Relaxed structures from a DFT study of gaseous MoFCl3; name: trichlorofluoromolybdenum

They can include metastable forms and fragments. An ion may have rearranged or come apart. Learned potentials proposed many of the starting structures.

The neutral form of MoFCl3 (3 Cl, 1 F and 1 Mo atoms, triplet), relaxed in ωB97X-D3(BJ):
5
pbc="F F F"
Mo 0.064 -0.11 -0.076
F 0.859 -1.468 -1.014
Cl 1.123 1.835 -0.323
Cl -0.002 -0.506 2.116
Cl -2.044 0.249 -0.703

The cation of MoFCl3 (3 Cl, 1 F and 1 Mo atoms, charge +1, doublet), relaxed in ωB97X-D3(BJ):
5
pbc="F F F"
Mo 0.01 -0.104 -0.092
F 0.919 -1.399 -0.904
Cl 1.093 1.73 -0.398
Cl 0.013 -0.524 2.02
Cl -2.034 0.297 -0.626

The anion of MoFCl3 (3 Cl, 1 F and 1 Mo atoms, charge -1, quartet), relaxed in ωB97X-D3(BJ):
5
pbc="F F F"
Mo 0.098 0.04 0.086
F 1.149 -1.254 -0.81
Cl 1.09 1.968 -0.912
Cl -0.231 -1.212 2.093
Cl -2.106 0.458 -0.458
